Relaxed point defects in Mg2C3 (Pnnm)

Each is one defect in a periodic cell, named by the atoms that it adds and removes. Nearby atoms may have rearranged, and its site needn't be the most stable one. Unless it was free, the lattice is the bulk crystal's, which may come from another functional.

One C vacancy (C47Mg32, charge +2), loosely relaxed in r2SCAN:
79
Lattice="-10.5273 0 0 -5.2636 -6.4013 7.4358 -5.2636 6.4013 7.4358" pbc="T T T"
Mg -12.589 -1.318 3.708
Mg -7.349 -1.327 3.685
C -9.436 -0.734 3.688
C -10.531 0.01 3.702
C -5.28 0.014 3.73
C -11.623 0.756 3.715
C -6.377 0.752 3.722
Mg -8.489 1.347 3.693
Mg -3.188 1.342 3.711
C -4.182 -0.728 3.756
Mg -5.779 1.942 5.448
C -6.854 -2.473 5.534
Mg -9.931 -1.874 5.493
Mg -4.814 -1.894 5.481
Mg -5.86 -4.557 5.586
Mg -11.118 -4.547 5.59
C -9.03 -3.972 5.576
C -14.286 -3.887 5.601
C -13.185 -3.155 5.591
C -7.941 -3.231 5.557
C -12.061 -2.444 5.552
Mg -11.099 1.868 5.551
C -8.978 2.431 5.573
C -14.244 2.476 5.554
C -13.144 3.221 5.565
C -7.886 3.185 5.584
C -6.8 3.944 5.582
C -12.048 3.954 5.582
Mg -9.949 4.545 5.584
Mg -4.692 4.576 5.604
C -10.542 -6.394 7.434
C -5.272 -6.386 7.433
C -6.375 -5.651 7.433
C -11.635 -5.644 7.434
Mg -13.745 -5.052 7.437
Mg -8.492 -5.082 7.436
Mg -12.192 -1.464 7.436
Mg -7.379 -1.526 7.436
C -9.448 -0.749 7.434
C -15.684 -0.319 7.433
C -10.531 0.026 7.434
C -6.043 0.591 7.436
C -11.655 0.733 7.434
Mg -8.534 1.376 7.435
Mg -13.713 1.509 7.435
Mg -12.583 5.083 7.436
Mg -7.331 5.074 7.436
C -14.696 5.683 7.433
C -9.45 5.658 7.434
Mg -16.388 -4.56 9.284
Mg -11.119 -4.548 9.281
C -9.029 -3.972 9.295
C -14.287 -3.885 9.271
C -13.186 -3.153 9.28
C -7.94 -3.232 9.315
C -6.852 -2.474 9.337
C -12.061 -2.443 9.319
Mg -11.101 1.866 9.321
C -8.979 2.431 9.296
C -14.245 2.476 9.315
C -13.144 3.221 9.304
C -7.886 3.185 9.286
C -6.8 3.943 9.288
C -12.048 3.953 9.288
Mg -9.948 4.548 9.287
Mg -15.218 4.58 9.267
Mg -15.34 -1.892 9.39
Mg -9.929 -1.871 9.378
Mg -16.306 1.941 9.425
C -14.708 -0.729 11.118
C -15.807 0.013 11.143
Mg -17.877 -1.327 11.185
Mg -12.589 -1.318 11.162
C -9.436 -0.735 11.187
C -10.532 0.009 11.172
C -16.904 0.751 11.151
C -11.624 0.755 11.159
Mg -13.716 1.343 11.159
Mg -8.489 1.347 11.176

One C vacancy (C47Mg32, charge -2), loosely relaxed in r2SCAN:
79
Lattice="-10.5273 0 0 -5.2636 -6.4013 7.4358 -5.2636 6.4013 7.4358" pbc="T T T"
C -5.27 -0.012 0.013
Mg -7.32 -1.339 3.708
C -9.441 -0.755 3.712
C -10.525 0.006 3.724
C -11.607 0.768 3.734
Mg -3.202 1.339 3.749
Mg -12.601 -1.334 3.784
C -4.165 -0.755 3.765
C -5.259 -0.011 3.757
C -6.354 0.735 3.756
Mg -8.446 1.337 3.763
C -7.928 -3.254 5.52
C -6.845 -2.502 5.482
Mg -9.938 4.551 5.537
Mg -11.099 -4.567 5.593
Mg -5.813 -4.484 5.563
C -9.023 -4.011 5.573
C -14.238 -3.942 5.582
C -13.136 -3.218 5.569
C -12.029 -2.487 5.586
Mg -9.926 -1.903 5.575
Mg -11.105 1.885 5.612
C -8.977 2.45 5.616
C -14.234 2.49 5.586
C -13.142 3.234 5.565
C -7.893 3.213 5.59
C -12.04 3.976 5.55
C -6.814 3.979 5.571
Mg -4.699 4.533 5.563
Mg -5.782 1.796 5.672
Mg -4.749 -1.66 5.847
C -5.484 -0.032 6.991
C -15.789 -6.386 7.438
C -6.341 -5.621 7.444
Mg -8.462 -5.056 7.432
Mg -7.235 -1.315 7.409
C -9.437 -0.799 7.431
C -10.51 -0.009 7.43
C -11.587 0.77 7.438
Mg -13.903 1.114 7.387
Mg -12.596 5.051 7.411
Mg -7.323 5.073 7.44
C -9.437 5.646 7.435
C -14.707 5.651 7.433
C -11.631 -5.674 7.465
Mg -13.731 -5.039 7.453
Mg -12.496 -1.388 7.484
Mg -8.479 1.309 7.503
C -6.39 0.809 7.563
Mg -15.219 -1.734 8.972
Mg -11.065 -4.575 9.335
Mg -16.337 -4.478 9.313
C -14.223 -3.957 9.33
C -8.969 -3.993 9.307
C -7.887 -3.213 9.312
C -12.001 -2.522 9.346
C -6.812 -2.445 9.302
Mg -9.911 -1.906 9.299
Mg -16.388 1.9 9.305
Mg -11.13 1.885 9.275
C -14.257 2.436 9.26
C -9.005 2.482 9.325
C -13.177 3.2 9.275
C -7.914 3.233 9.325
C -12.089 3.966 9.276
C -6.828 3.994 9.33
Mg -15.223 4.537 9.292
Mg -9.97 4.551 9.323
C -13.11 -3.249 9.356
Mg -17.829 -1.322 11.13
Mg -12.604 -1.344 11.113
C -14.717 -0.754 11.06
C -9.43 -0.743 11.141
C -15.798 0.006 11.12
C -10.526 0.002 11.136
C -11.618 0.751 11.138
Mg -13.745 1.337 11.133
C -16.886 0.762 11.164
Mg -8.462 1.344 11.165

One C vacancy (C47Mg32, charge -4), loosely relaxed in r2SCAN:
79
Lattice="-10.5273 0 0 -5.2636 -6.4013 7.4358 -5.2636 6.4013 7.4358" pbc="T T T"
Mg -7.309 -1.33 3.74
C -9.438 -0.75 3.728
C -4.136 -0.751 3.724
C -10.524 0.009 3.73
C -11.604 0.772 3.725
Mg -3.202 1.331 3.741
Mg -12.599 -1.363 3.767
C -5.234 -0.018 3.753
C -6.334 0.723 3.763
Mg -8.427 1.338 3.783
Mg -11.064 -4.596 5.538
C -14.185 -4.026 5.548
C -13.094 -3.299 5.508
C -11.991 -2.561 5.514
C -9.041 2.533 5.541
Mg -9.972 4.563 5.546
Mg -5.772 -4.42 5.556
C -8.967 -4.018 5.574
C -7.893 -3.221 5.56
C -6.829 -2.44 5.557
Mg -9.924 -1.936 5.558
Mg -11.143 1.926 5.596
C -14.254 2.47 5.577
C -13.178 3.231 5.568
C -7.926 3.248 5.554
C -12.085 4.002 5.566
C -6.819 3.973 5.563
Mg -4.717 4.493 5.553
Mg -5.81 1.688 5.738
Mg -4.697 -1.457 5.967
C -15.781 -6.389 7.434
C -11.612 -5.685 7.435
C -6.314 -5.6 7.434
Mg -13.713 -5.059 7.435
Mg -8.429 -5.062 7.436
Mg -12.457 -1.474 7.436
Mg -7.283 -1.211 7.436
C -9.547 -0.882 7.435
C -10.556 -0.019 7.435
C -5.424 0.089 7.435
C -11.575 0.84 7.434
C -6.677 0.821 7.435
Mg -13.906 0.988 7.436
Mg -8.616 1.374 7.435
Mg -12.608 5.045 7.436
Mg -7.304 5.05 7.436
C -14.717 5.625 7.435
C -9.41 5.65 7.435
C -10.51 6.384 7.435
Mg -15.223 -1.458 8.904
Mg -16.338 1.688 9.133
Mg -11.063 -4.597 9.334
Mg -16.299 -4.421 9.314
C -14.185 -4.028 9.322
C -8.968 -4.017 9.296
C -7.894 -3.221 9.31
C -6.83 -2.44 9.314
Mg -9.924 -1.935 9.314
Mg -11.144 1.926 9.273
C -14.255 2.471 9.293
C -9.042 2.533 9.33
C -13.178 3.231 9.302
C -7.927 3.248 9.317
C -12.085 4.001 9.306
C -6.819 3.972 9.309
Mg -15.245 4.494 9.318
Mg -9.972 4.563 9.325
C -13.094 -3.3 9.363
C -11.99 -2.561 9.357
Mg -12.598 -1.362 11.103
Mg -17.837 -1.33 11.131
C -14.663 -0.75 11.148
C -9.438 -0.75 11.145
C -15.762 -0.017 11.119
C -10.525 0.01 11.143
C -16.862 0.724 11.108
C -11.605 0.773 11.147
Mg -13.73 1.331 11.128
Mg -8.428 1.338 11.088

One C vacancy (C47Mg32, charge +1, atomic moments summing to 0.4 μB), loosely relaxed in r2SCAN:
79
Lattice="-10.5273 0 0 -5.2636 -6.4013 7.4358 -5.2636 6.4013 7.4358" pbc="T T T"
Mg -12.592 -1.328 3.721
Mg -7.34 -1.332 3.697
C -9.439 -0.732 3.694
C -10.534 0.012 3.706
C -5.28 0.015 3.741
C -11.627 0.759 3.719
C -6.373 0.761 3.741
Mg -8.488 1.36 3.716
Mg -3.203 1.354 3.728
C -4.186 -0.734 3.767
C -6.861 -2.475 5.538
Mg -9.926 -1.869 5.527
Mg -5.783 1.911 5.539
Mg -11.122 -4.544 5.578
Mg -5.862 -4.542 5.574
C -9.032 -3.98 5.574
C -14.288 -3.888 5.599
C -13.188 -3.153 5.598
C -7.945 -3.233 5.558
C -12.067 -2.439 5.573
Mg -4.813 -1.845 5.576
Mg -11.107 1.87 5.58
C -8.971 2.43 5.601
C -14.238 2.476 5.576
C -13.144 3.223 5.581
C -7.884 3.19 5.597
C -12.05 3.964 5.584
C -6.801 3.955 5.584
Mg -9.947 4.543 5.571
Mg -4.69 4.569 5.591
C -10.546 -6.397 7.437
C -5.274 -6.384 7.437
C -11.639 -5.648 7.437
C -6.372 -5.641 7.437
Mg -8.494 -5.071 7.435
Mg -13.748 -5.05 7.435
Mg -12.296 -1.405 7.436
Mg -7.266 -1.413 7.435
C -9.445 -0.756 7.438
C -15.582 -0.371 7.439
C -10.53 0.015 7.438
C -5.999 0.569 7.44
C -11.651 0.734 7.437
Mg -8.464 1.308 7.433
Mg -13.833 1.352 7.433
Mg -12.59 5.071 7.434
Mg -7.333 5.078 7.435
C -14.704 5.677 7.437
C -9.453 5.656 7.437
Mg -16.389 -4.539 9.296
Mg -11.122 -4.541 9.291
C -9.031 -3.981 9.297
C -14.288 -3.889 9.273
C -13.188 -3.152 9.274
C -7.945 -3.232 9.314
C -6.862 -2.473 9.334
C -12.068 -2.437 9.3
Mg -9.927 -1.872 9.344
Mg -15.342 -1.849 9.296
Mg -16.309 1.915 9.334
Mg -11.106 1.873 9.291
C -8.971 2.428 9.268
C -14.238 2.475 9.293
C -13.144 3.223 9.288
C -7.884 3.188 9.273
C -12.051 3.965 9.286
C -6.802 3.955 9.287
Mg -9.948 4.54 9.299
Mg -15.218 4.567 9.281
C -14.714 -0.735 11.1
C -15.807 0.014 11.125
C -16.9 0.76 11.125
C -11.627 0.757 11.147
Mg -13.731 1.353 11.143
Mg -17.868 -1.331 11.176
Mg -12.592 -1.328 11.151
C -9.439 -0.734 11.173
C -10.534 0.011 11.161
Mg -8.488 1.36 11.157

One C vacancy (C47Mg32, charge -1, atomic moments summing to 0.4 μB), loosely relaxed in r2SCAN:
79
Lattice="-10.5273 0 0 -5.2636 -6.4013 7.4358 -5.2636 6.4013 7.4358" pbc="T T T"
Mg -7.319 -1.345 3.713
C -9.436 -0.76 3.721
C -10.522 -0.001 3.728
C -5.26 -0.001 3.737
C -6.36 0.738 3.721
C -11.605 0.76 3.733
Mg -8.458 1.335 3.743
Mg -3.187 1.339 3.733
Mg -12.597 -1.341 3.774
C -4.163 -0.74 3.766
C -7.923 -3.253 5.545
C -6.838 -2.502 5.515
Mg -9.942 4.543 5.546
Mg -11.102 -4.557 5.588
Mg -5.81 -4.49 5.565
C -9.016 -4.007 5.573
C -14.245 -3.936 5.6
C -13.142 -3.214 5.578
C -12.033 -2.485 5.581
Mg -9.938 -1.899 5.576
Mg -5.787 1.84 5.582
Mg -11.106 1.878 5.599
C -14.226 2.475 5.578
C -8.982 2.452 5.602
C -13.139 3.226 5.568
C -7.889 3.202 5.59
C -12.045 3.974 5.557
C -6.801 3.957 5.579
Mg -4.689 4.536 5.572
Mg -4.752 -1.642 5.823
C -5.579 0.029 6.935
C -15.786 -6.391 7.434
C -11.618 -5.67 7.45
C -6.342 -5.631 7.438
Mg -8.457 -5.067 7.431
Mg -7.284 -1.345 7.401
C -9.43 -0.78 7.433
C -10.514 -0.003 7.434
C -11.596 0.765 7.441
Mg -13.883 1.143 7.398
Mg -12.592 5.056 7.423
Mg -7.316 5.065 7.444
C -9.43 5.641 7.436
C -14.701 5.651 7.432
C -10.524 6.389 7.442
Mg -13.724 -5.049 7.452
Mg -12.508 -1.405 7.479
C -6.403 0.854 7.55
Mg -8.529 1.355 7.494
Mg -15.176 -1.779 9.071
Mg -11.065 -4.567 9.31
Mg -16.339 -4.506 9.313
C -14.228 -3.957 9.319
C -8.956 -3.975 9.297
C -13.115 -3.247 9.346
C -7.873 -3.204 9.289
C -12.008 -2.519 9.347
C -6.792 -2.44 9.282
Mg -9.921 -1.89 9.304
Mg -16.383 1.912 9.347
Mg -11.126 1.872 9.295
C -14.257 2.426 9.264
C -9.006 2.482 9.336
C -13.174 3.188 9.273
C -7.912 3.229 9.327
C -12.089 3.951 9.281
C -6.819 3.979 9.322
Mg -15.216 4.543 9.295
Mg -9.967 4.551 9.328
Mg -12.592 -1.351 11.129
Mg -17.831 -1.33 11.128
C -14.708 -0.754 11.087
C -15.794 0 11.131
Mg -13.733 1.328 11.139
C -9.427 -0.749 11.153
C -10.523 -0.004 11.151
C -11.616 0.743 11.156
C -16.887 0.75 11.165
Mg -8.469 1.347 11.179

One C vacancy (C47Mg32, charge -3, atomic moments summing to 0.4 μB), loosely relaxed in r2SCAN:
79
Lattice="-10.5273 0 0 -5.2636 -6.4013 7.4358 -5.2636 6.4013 7.4358" pbc="T T T"
Mg -7.312 -1.329 3.744
C -9.438 -0.753 3.728
C -10.524 0.006 3.731
C -11.605 0.767 3.725
Mg -3.198 1.331 3.745
Mg -12.599 -1.353 3.778
C -4.152 -0.747 3.784
C -5.249 -0.01 3.777
C -6.346 0.732 3.777
Mg -8.441 1.336 3.756
Mg -11.067 -4.595 5.54
C -14.201 -4.004 5.55
C -13.099 -3.29 5.505
C -11.992 -2.558 5.512
C -9.022 2.511 5.538
Mg -9.962 4.562 5.531
Mg -5.785 -4.441 5.561
C -8.97 -4.019 5.564
C -7.896 -3.227 5.555
C -6.83 -2.446 5.554
Mg -9.923 -1.936 5.56
Mg -11.132 1.914 5.592
C -14.247 2.468 5.584
C -13.169 3.229 5.568
C -7.913 3.236 5.551
C -12.076 3.993 5.557
C -6.816 3.977 5.556
Mg -4.706 4.519 5.56
Mg -5.813 1.775 5.714
Mg -4.7 -1.544 5.979
C -15.781 -6.388 7.436
C -11.615 -5.684 7.436
C -6.323 -5.61 7.436
Mg -8.44 -5.057 7.435
Mg -13.718 -5.046 7.435
Mg -12.448 -1.479 7.435
Mg -7.284 -1.253 7.436
C -9.529 -0.871 7.436
C -10.547 -0.018 7.435
C -5.45 0.085 7.436
C -11.569 0.834 7.435
C -6.648 0.822 7.435
Mg -13.887 1.036 7.435
Mg -8.632 1.37 7.435
Mg -12.6 5.043 7.436
Mg -7.306 5.055 7.436
C -14.71 5.636 7.436
C -9.417 5.644 7.436
C -10.516 6.383 7.436
Mg -15.227 -1.544 8.892
Mg -16.34 1.775 9.157
Mg -11.066 -4.595 9.332
Mg -16.311 -4.44 9.309
C -14.201 -4.004 9.32
C -8.97 -4.019 9.306
C -7.896 -3.227 9.316
C -6.831 -2.446 9.318
Mg -9.923 -1.936 9.311
Mg -11.132 1.915 9.278
C -14.247 2.468 9.286
C -9.022 2.511 9.332
C -13.169 3.229 9.303
C -7.913 3.236 9.32
C -12.077 3.993 9.314
C -6.816 3.977 9.315
Mg -15.233 4.519 9.311
Mg -9.962 4.561 9.339
C -13.099 -3.29 9.366
C -11.992 -2.558 9.359
Mg -12.599 -1.353 11.093
Mg -17.839 -1.329 11.128
C -9.438 -0.752 11.143
C -14.679 -0.747 11.087
C -15.776 -0.01 11.094
C -10.524 0.007 11.139
C -16.873 0.732 11.094
C -11.606 0.768 11.144
Mg -13.725 1.331 11.126
Mg -8.441 1.337 11.115

One interstitial C atom (C49Mg32, charge +2), loosely relaxed in r2SCAN:
81
Lattice="-10.5273 0 0 -5.2636 -6.4013 7.4358 -5.2636 6.4013 7.4358" pbc="T T T"
Mg -12.604 -1.312 3.739
Mg -7.364 -1.298 3.717
C -9.451 -0.712 3.746
C -4.184 -0.707 3.696
C -10.55 0.024 3.733
C -5.286 0.026 3.687
C -11.649 0.76 3.74
C -6.388 0.759 3.691
Mg -3.206 1.347 3.712
Mg -8.495 1.36 3.737
Mg -11.11 -4.374 5.417
Mg -9.988 4.421 5.422
Mg -5.878 -4.442 5.459
C -14.321 -3.832 5.48
C -13.202 -3.127 5.543
C -7.896 3.174 5.544
C -6.777 3.881 5.487
Mg -4.694 4.492 5.467
C -9.017 -3.921 5.581
C -7.934 -3.148 5.571
C -12.089 -2.414 5.602
C -6.854 -2.389 5.573
Mg -9.967 -1.782 5.611
Mg -4.742 -1.778 5.572
Mg -11.132 1.832 5.605
Mg -5.831 1.827 5.569
C -14.247 2.438 5.567
C -9.009 2.461 5.599
C -13.166 3.197 5.572
C -12.083 3.969 5.588
C -5.287 -6.377 7.441
C -11.105 -6 7.445
C -6.217 -5.436 7.438
C -12.151 -5.323 7.439
Mg -8.295 -4.855 7.441
Mg -14.227 -4.762 7.439
Mg -12.621 -1.309 7.444
Mg -7.346 -1.285 7.447
C -14.726 -0.731 7.445
C -9.444 -0.701 7.443
C -10.55 0.025 7.441
C -5.285 0.026 7.442
C -11.656 0.751 7.438
C -6.372 0.782 7.44
Mg -13.752 1.334 7.441
Mg -8.478 1.357 7.44
Mg -6.881 4.814 7.446
Mg -12.804 4.907 7.445
C -8.948 5.371 7.446
C -14.884 5.486 7.444
C -9.992 6.049 7.447
C -9.014 -3.921 9.3
C -13.204 -3.124 9.343
C -7.931 -3.149 9.315
C -12.091 -2.411 9.288
C -6.851 -2.391 9.319
Mg -15.269 -1.775 9.317
Mg -9.964 -1.781 9.279
Mg -16.358 1.825 9.314
Mg -11.133 1.83 9.276
C -14.247 2.439 9.312
C -9.01 2.461 9.281
C -13.166 3.198 9.313
C -7.896 3.173 9.34
C -12.083 3.97 9.304
Mg -16.406 -4.447 9.42
C -14.323 -3.83 9.4
C -6.778 3.878 9.403
Mg -15.221 4.493 9.424
Mg -11.11 -4.372 9.463
Mg -9.989 4.42 9.473
Mg -12.605 -1.311 11.15
C -9.451 -0.712 11.149
C -11.649 0.759 11.144
Mg -8.495 1.36 11.142
Mg -17.891 -1.299 11.173
C -14.711 -0.709 11.195
C -15.814 0.023 11.199
C -10.55 0.024 11.157
C -16.916 0.756 11.19
Mg -13.736 1.346 11.167

One interstitial C atom (C49Mg32, charge +4), loosely relaxed in r2SCAN:
81
Lattice="-10.5273 0 0 -5.2636 -6.4013 7.4358 -5.2636 6.4013 7.4358" pbc="T T T"
Mg -5.618 1.76 2.164
Mg -12.641 -1.202 3.498
Mg -7.354 -1.377 3.734
C -4.153 -0.729 3.723
C -9.471 -0.802 3.76
C -10.552 -0.042 3.782
C -5.266 -0.019 3.783
C -11.63 0.73 3.782
C -6.387 0.687 3.822
Mg -8.484 1.259 3.842
Mg -3.161 1.365 3.833
C -14.289 -3.973 5.447
Mg -5.919 -4.567 5.478
C -8.921 -3.969 5.486
C -7.842 -3.198 5.529
C -12.078 3.95 5.55
Mg -10.018 4.532 5.508
C -6.765 -2.447 5.59
Mg -9.866 -1.887 5.627
Mg -4.718 -1.803 5.584
Mg -11.111 1.872 5.604
Mg -5.851 1.884 5.631
C -14.288 2.493 5.608
C -9.023 2.486 5.597
C -13.184 3.216 5.575
C -7.933 3.224 5.59
C -6.826 3.965 5.581
Mg -4.709 4.551 5.565
C -13.164 -3.418 5.704
C -11.978 -2.887 6.165
C -15.773 -6.381 7.431
C -10.581 -6.072 7.439
C -6.351 -5.65 7.427
Mg -13.89 -5.048 7.43
C -11.456 -5.044 7.431
Mg -8.4 -4.881 7.432
C -11.687 -3.648 7.437
Mg -7.299 -1.313 7.435
Mg -12.637 -1.168 7.438
C -9.429 -0.751 7.433
C -14.697 -0.727 7.434
C -10.526 -0.006 7.43
C -5.271 0.021 7.433
C -11.616 0.753 7.428
C -6.367 0.75 7.431
Mg -8.481 1.341 7.428
Mg -13.752 1.385 7.431
Mg -12.658 4.84 7.434
Mg -7.335 5.056 7.431
C -14.651 5.703 7.434
C -9.696 5.782 7.436
C -11.963 -2.887 8.72
C -13.159 -3.41 9.162
Mg -9.863 -1.886 9.24
Mg -16.377 1.885 9.231
C -7.84 -3.197 9.337
C -6.764 -2.445 9.279
Mg -15.246 -1.802 9.281
Mg -11.113 1.872 9.256
C -14.288 2.493 9.254
C -9.022 2.484 9.259
C -13.185 3.216 9.289
C -7.933 3.223 9.27
C -12.079 3.95 9.318
C -6.826 3.964 9.282
Mg -15.235 4.551 9.303
Mg -16.447 -4.566 9.378
C -14.287 -3.968 9.407
C -8.917 -3.971 9.378
Mg -10.02 4.528 9.361
C -16.913 0.688 11.039
Mg -8.484 1.259 11.016
Mg -13.692 1.365 11.03
Mg -17.879 -1.376 11.135
C -9.468 -0.801 11.111
C -14.681 -0.731 11.142
C -15.793 -0.019 11.08
C -10.552 -0.045 11.083
C -11.633 0.724 11.076
Mg -12.64 -1.209 11.36
Mg -16.149 1.76 12.703

One interstitial C atom (C49Mg32, charge -2), loosely relaxed in r2SCAN:
81
Lattice="-10.5273 0 0 -5.2636 -6.4013 7.4358 -5.2636 6.4013 7.4358" pbc="T T T"
Mg -12.583 -1.33 3.647
C -9.422 -0.745 3.649
C -10.527 -0.014 3.623
C -11.631 0.717 3.632
Mg -8.469 1.3 3.638
Mg -7.338 -1.367 3.685
C -4.169 -0.76 3.704
C -5.261 -0.014 3.682
C -6.353 0.733 3.689
Mg -3.188 1.342 3.674
C -9.056 -3.746 5.423
C -11.993 3.721 5.444
Mg -11.103 -4.408 5.482
C -7.923 -3.076 5.505
C -12.122 -2.381 5.539
Mg -10.006 -1.768 5.523
Mg -11.045 1.742 5.507
C -8.929 2.354 5.531
C -13.127 3.051 5.51
Mg -9.947 4.382 5.502
C -14.25 -3.967 5.632
C -13.188 -3.18 5.584
C -6.791 -2.397 5.582
Mg -4.69 -1.874 5.58
Mg -5.834 1.847 5.569
C -14.26 2.372 5.572
C -7.863 3.152 5.589
Mg -5.945 -4.565 5.726
C -6.802 3.94 5.65
Mg -4.581 4.545 5.751
C -5.779 -6.038 7.417
C -7.023 -5.464 7.434
Mg -13.57 -5.254 7.435
C -11.252 -5.312 7.432
Mg -8.876 -4.741 7.433
Mg -12.607 -1.357 7.448
C -15.79 -0.015 7.445
C -10.526 -0.014 7.443
C -11.62 0.73 7.434
C -6.352 0.733 7.438
Mg -13.732 1.326 7.437
Mg -8.445 1.325 7.437
C -10.527 6.385 7.444
Mg -7.319 -1.359 7.45
C -14.701 -0.764 7.452
C -9.431 -0.758 7.451
Mg -12.178 4.714 7.453
Mg -7.481 5.224 7.452
C -9.8 5.281 7.456
C -14.028 5.437 7.454
C -15.274 6.006 7.467
Mg -16.469 -4.575 9.139
C -14.249 -3.97 9.239
Mg -15.105 4.538 9.162
C -13.188 -3.182 9.301
C -6.789 -2.401 9.317
Mg -15.218 -1.878 9.319
Mg -16.361 1.844 9.307
C -8.927 2.349 9.344
C -14.26 2.368 9.3
C -7.862 3.149 9.3
C -6.801 3.937 9.253
Mg -11.101 -4.409 9.383
C -9.056 -3.75 9.446
C -7.922 -3.08 9.38
C -12.124 -2.383 9.36
Mg -10.006 -1.772 9.377
Mg -11.044 1.738 9.365
C -13.128 3.047 9.377
Mg -9.947 4.376 9.403
C -11.994 3.716 9.46
Mg -17.863 -1.37 11.214
C -14.697 -0.763 11.195
C -15.789 -0.016 11.201
C -16.881 0.73 11.179
C -11.632 0.712 11.238
Mg -13.716 1.339 11.198
Mg -8.468 1.298 11.24
Mg -12.585 -1.332 11.253
C -9.422 -0.75 11.257
C -10.527 -0.019 11.265

One interstitial C atom (C49Mg32, charge -4), loosely relaxed in r2SCAN:
81
Lattice="-10.5273 0 0 -5.2636 -6.4013 7.4358 -5.2636 6.4013 7.4358" pbc="T T T"
Mg -5.495 1.678 1.988
Mg -12.603 -1.303 3.577
Mg -8.435 1.428 3.576
Mg -7.342 -1.32 3.724
C -9.44 -0.783 3.667
C -4.16 -0.728 3.653
C -10.511 -0.014 3.684
C -5.259 0 3.749
C -11.59 0.751 3.685
C -6.353 0.732 3.835
Mg -3.13 1.365 3.807
C -13.207 -3.139 5.447
C -12.144 -2.358 5.392
C -14.29 -3.906 5.511
Mg -10.012 -1.85 5.528
Mg -4.681 -1.842 5.535
Mg -11.077 1.858 5.542
C -12.122 3.905 5.476
Mg -4.723 4.499 5.508
Mg -5.862 -4.499 5.606
C -8.986 -3.872 5.598
C -7.89 -3.138 5.581
C -6.785 -2.401 5.583
C -8.987 2.407 5.553
C -13.207 3.159 5.571
C -7.907 3.169 5.575
C -6.821 3.919 5.589
Mg -10.019 4.514 5.591
Mg -5.861 1.847 5.667
C -14.295 2.404 5.658
Mg -11.109 -4.445 5.896
C -14.797 5.541 7.348
C -6.41 -5.68 7.421
Mg -13.879 -5.157 7.392
Mg -12.585 -1.459 7.404
C -9.441 -0.757 7.396
C -14.704 -0.729 7.362
C -10.525 0.002 7.407
C -5.269 -0.003 7.436
C -11.602 0.775 7.414
Mg -8.478 1.318 7.431
Mg -12.476 5.085 7.41
Mg -7.478 5.072 7.395
C -9.633 5.524 7.394
C -5.353 6.311 7.383
Mg -8.543 -5.052 7.549
Mg -7.292 -1.347 7.481
C -6.376 0.738 7.515
Mg -13.725 1.288 7.472
C -11.774 -5.702 7.641
C -10.397 -6.086 7.66
C -11.943 -4.171 7.861
C -12.853 -3.536 8.825
Mg -16.227 -4.484 9.225
C -14.197 -4.069 9.176
Mg -10.172 -1.948 9.237
C -6.813 3.908 9.23
Mg -15.232 4.502 9.22
Mg -10.007 4.531 9.221
C -6.636 -2.386 9.28
Mg -11.109 1.84 9.311
C -14.282 2.396 9.328
C -9.002 2.424 9.294
C -13.194 3.156 9.336
C -7.909 3.171 9.266
C -12.109 3.91 9.336
C -7.747 -3.097 9.41
C -12.369 -2.243 9.357
Mg -14.798 -1.976 9.364
Mg -16.383 1.815 9.379
C -8.857 -3.813 9.519
Mg -17.831 -1.314 11.084
C -9.449 -0.724 11.108
Mg -12.652 -1.312 11.189
C -10.541 0.02 11.153
C -11.632 0.777 11.193
Mg -13.764 1.344 11.232
Mg -8.476 1.351 11.182
C -14.745 -0.681 11.265
C -15.833 0.058 11.285
C -16.921 0.815 11.3

One interstitial C atom (C49Mg32, charge +1, atomic moments summing to 0.5 μB), loosely relaxed in r2SCAN:
81
Lattice="-10.5273 0 0 -5.2636 -6.4013 7.4358 -5.2636 6.4013 7.4358" pbc="T T T"
Mg -12.61 -1.323 3.73
Mg -7.354 -1.296 3.687
C -9.45 -0.71 3.725
C -4.191 -0.717 3.66
C -10.549 0.025 3.713
C -5.287 0.025 3.657
C -11.649 0.76 3.724
C -6.382 0.768 3.66
Mg -3.218 1.344 3.689
Mg -8.489 1.372 3.731
Mg -11.122 -4.406 5.538
Mg -5.865 -4.41 5.468
C -14.309 -3.799 5.467
C -13.186 -3.101 5.533
C -7.913 3.15 5.535
C -6.79 3.848 5.468
Mg -9.976 4.452 5.53
Mg -4.707 4.458 5.467
C -9 -3.927 5.608
C -7.928 -3.144 5.577
C -12.07 -2.395 5.597
C -6.857 -2.368 5.55
Mg -9.958 -1.794 5.6
Mg -4.744 -1.767 5.551
Mg -11.141 1.843 5.599
Mg -5.828 1.816 5.55
C -14.241 2.417 5.552
C -9.029 2.444 5.599
C -13.17 3.193 5.579
C -12.099 3.977 5.61
C -5.288 -6.378 7.442
C -11.072 -5.964 7.443
C -12.247 -5.46 7.442
C -6.115 -5.346 7.442
Mg -8.297 -4.992 7.442
Mg -14.241 -4.733 7.443
Mg -12.612 -1.313 7.442
Mg -7.346 -1.3 7.443
C -14.724 -0.728 7.443
C -9.444 -0.701 7.443
C -10.55 0.025 7.443
C -5.286 0.026 7.443
C -11.655 0.752 7.443
C -6.374 0.78 7.444
Mg -13.752 1.349 7.442
Mg -8.487 1.36 7.442
Mg -6.863 4.783 7.443
Mg -12.805 5.045 7.442
C -14.988 5.391 7.442
C -8.85 5.502 7.442
C -10.022 6.008 7.443
Mg -11.123 -4.405 9.347
C -8.999 -3.928 9.278
C -7.928 -3.145 9.309
C -12.07 -2.394 9.289
C -6.856 -2.369 9.335
Mg -15.271 -1.766 9.335
Mg -9.957 -1.794 9.286
Mg -16.355 1.816 9.337
Mg -11.141 1.844 9.287
C -14.242 2.418 9.332
C -9.028 2.443 9.286
C -13.171 3.194 9.306
C -12.099 3.977 9.274
Mg -16.392 -4.411 9.418
C -14.309 -3.798 9.42
C -13.187 -3.1 9.353
C -7.912 3.149 9.35
C -6.789 3.847 9.417
Mg -15.233 4.46 9.419
Mg -9.976 4.451 9.354
Mg -17.881 -1.296 11.198
Mg -12.61 -1.322 11.156
C -14.717 -0.717 11.225
C -9.451 -0.711 11.162
C -15.814 0.025 11.228
C -10.55 0.024 11.174
C -16.909 0.767 11.225
C -11.649 0.76 11.162
Mg -13.746 1.345 11.196
Mg -8.489 1.372 11.155
